Relaxed point defects in SnCaScMg7 (Amm2)

Each is one defect in a periodic cell, named by the atoms that it adds and removes. Nearby atoms may have rearranged, and its site needn't be the most stable one. Unless it was free, the lattice is the bulk crystal's, which may come from another functional.

One interstitial H atom (Ca8HMg56Sc8Sn8, net moment 0.5 μB), relaxed in r2SCAN with the lattice free:
81
Lattice="-4.5457 -4.554 0 0 -9.108 0 0 -13.662 47.0256" pbc="T T T"
Mg -2.274 -11.39 1.062
Mg -0.002 -9.113 1.077
Mg -2.274 -6.836 1.083
Mg -0.002 -4.559 1.077
Mg -4.53 -11.39 3.242
Mg -0.019 -2.282 3.242
Mg -2.274 -9.132 3.253
Mg -2.274 -4.54 3.253
Mg -0.002 -9.113 5.445
Mg -2.274 -6.836 5.374
Mg -0.002 -4.559 5.445
Mg -2.274 -11.39 5.522
Sc -2.274 -9.056 7.764
Sc -4.494 -6.836 7.783
Sc -0.055 -6.836 7.783
Sc -2.274 -4.616 7.764
H -2.274 -6.836 8.249
Sn -0.002 -9.113 9.767
Sn -0.002 -4.559 9.767
Ca -2.274 -11.39 10.557
Ca -2.274 -6.836 10.594
Ca -0.002 -9.113 13.08
Ca -0.002 -4.559 13.08
Sn -2.274 -11.39 13.854
Sn -2.274 -6.836 13.867
Mg -2.274 -13.664 15.757
Mg -4.545 -11.39 15.757
Mg -0.004 -11.39 15.757
Mg -2.274 -9.116 15.757
Mg -2.274 -15.944 18.034
Mg -0.002 -13.667 17.963
Mg -2.274 -11.39 18.036
Mg -0.002 -9.113 17.963
Mg -2.274 -13.667 20.219
Mg -0.001 -11.39 20.22
Mg -2.274 -9.113 20.219
Mg -0.002 -6.836 20.22
Mg -2.274 -15.944 22.42
Mg -0.002 -13.667 22.432
Mg -2.274 -11.39 22.419
Mg -0.002 -9.113 22.432
Mg -2.274 -18.221 24.599
Mg -0.002 -15.944 24.606
Mg -2.274 -13.667 24.599
Mg -0.002 -11.39 24.606
Mg -2.274 -15.944 26.777
Mg -0.002 -13.667 26.767
Mg -2.274 -11.39 26.777
Mg -0.002 -9.113 26.767
Mg -0.002 -15.944 28.944
Mg -0.001 -11.39 28.944
Mg -2.274 -18.221 28.982
Mg -2.274 -13.667 28.982
Sc -2.274 -15.944 31.256
Sc -0.002 -13.667 31.279
Sc -2.274 -11.39 31.256
Sc -0.002 -9.113 31.279
Sn -0.002 -15.944 33.259
Sn -0.001 -11.39 33.259
Ca -2.274 -18.222 34.078
Ca -2.274 -13.666 34.078
Ca -0.001 -15.944 36.582
Ca -0.002 -11.39 36.582
Sn -2.274 -18.222 37.356
Sn -2.274 -13.666 37.356
Mg -2.274 -20.498 39.256
Mg -0.002 -18.221 39.257
Mg -2.274 -15.944 39.256
Mg -0.002 -13.667 39.257
Mg -2.274 -22.775 41.535
Mg -0.001 -20.498 41.462
Mg -2.274 -18.221 41.535
Mg -0.002 -15.944 41.462
Mg -2.274 -20.498 43.718
Mg -0.002 -18.221 43.719
Mg -2.274 -15.944 43.72
Mg -0.002 -13.667 43.719
Mg -2.274 -22.773 45.918
Mg -4.545 -20.498 45.932
Mg -0.004 -20.498 45.932
Mg -2.274 -18.223 45.918
